Relaxed surfaces of LaSrTeP (R3m)

Miller indices refer to the conventional cell with roughly a = 4.4 Å, c = 22.7 Å. A slab's termination, or an adsorbate's site, needn't be the most stable one. Unless it was free, the lattice is the bulk crystal's, which may come from another functional.

A (11-20) slab with H added as an adsorbate (HLa4P4Sr4Te4), relaxed in r2SCAN with the first 8 atoms held:
17
Lattice="7.7429 0 0 2.581 7.4996 0 0 0 22.3455" pbc="T T F"
Te 7.793 5.43 6.409
Sr 5.079 3.271 6.713
P 2.497 1.436 6.76
La 2.682 7.466 6.811
P 6.464 1.487 8.729
Sr 1.244 3.325 8.699
La 6.489 7.45 8.654
Te 3.885 5.383 8.812
Te 7.756 5.38 11.032
P 2.583 1.498 11.116
Sr 5.125 3.301 11.081
La 2.593 7.477 11.062
La 6.453 7.411 12.964
Sr 1.314 3.329 13.103
P 6.369 1.61 13.244
Te 3.875 5.482 13.389
H 6.924 0.339 13.628

A (11-20) slab with H added as an adsorbate (HLa4P4Sr4Te4), relaxed in r2SCAN with the first 8 atoms held:
17
Lattice="7.7429 0 0 2.581 7.4996 0 0 0 22.3455" pbc="T T F"
Te 7.793 5.43 6.409
Sr 5.079 3.271 6.713
P 2.497 1.436 6.76
La 2.682 7.466 6.811
P 6.464 1.487 8.729
Sr 1.244 3.325 8.699
La 6.489 7.45 8.654
Te 3.885 5.383 8.812
Te 7.761 5.373 11.022
P 2.577 1.475 11.119
Sr 5.139 3.299 11.071
La 2.574 7.453 11.077
La 6.471 7.395 12.977
Sr 1.31 3.316 13.106
P 6.464 1.483 13.251
Te 3.891 5.459 13.382
H 5.253 2.253 13.484

A (11-20) slab with H added as an adsorbate (HLa4P4Sr4Te4, net moment 1 μB), relaxed in r2SCAN with the first 8 atoms held:
17
Lattice="7.7429 0 0 2.581 7.4996 0 0 0 22.3455" pbc="T T F"
Te 7.793 5.43 6.409
Sr 5.079 3.271 6.713
P 2.497 1.436 6.76
La 2.682 7.466 6.811
P 6.464 1.487 8.729
Sr 1.244 3.325 8.699
La 6.489 7.45 8.654
Te 3.885 5.383 8.812
P 2.593 1.481 11.006
Sr 5.119 3.367 11.13
Te 7.748 5.374 11.11
La 2.593 7.45 11.085
P 6.406 1.516 13.116
La 3.752 0.09 13.156
Sr 1.368 3.203 13.289
Te 3.819 5.528 13.364
H 2.645 1.605 14.397

A (11-20) slab with H added as an adsorbate (HLa4P4Sr4Te4, net moment 1 μB), relaxed in r2SCAN with the first 8 atoms held:
17
Lattice="7.7429 0 0 2.581 7.4996 0 0 0 22.3455" pbc="T T F"
Te 7.793 5.43 6.409
Sr 5.079 3.271 6.713
P 2.497 1.436 6.76
La 2.682 7.466 6.811
P 6.464 1.487 8.729
Sr 1.244 3.325 8.699
La 6.489 7.45 8.654
Te 3.885 5.383 8.812
P 2.604 1.492 10.897
Sr 5.147 3.28 11.005
Te 7.732 5.418 11.109
La 2.642 7.449 11.33
La 6.211 7.496 13.033
Sr 1.214 3.172 13.127
P 6.208 1.502 13.196
H 1.464 0.829 13.436
Te 3.873 5.156 13.369
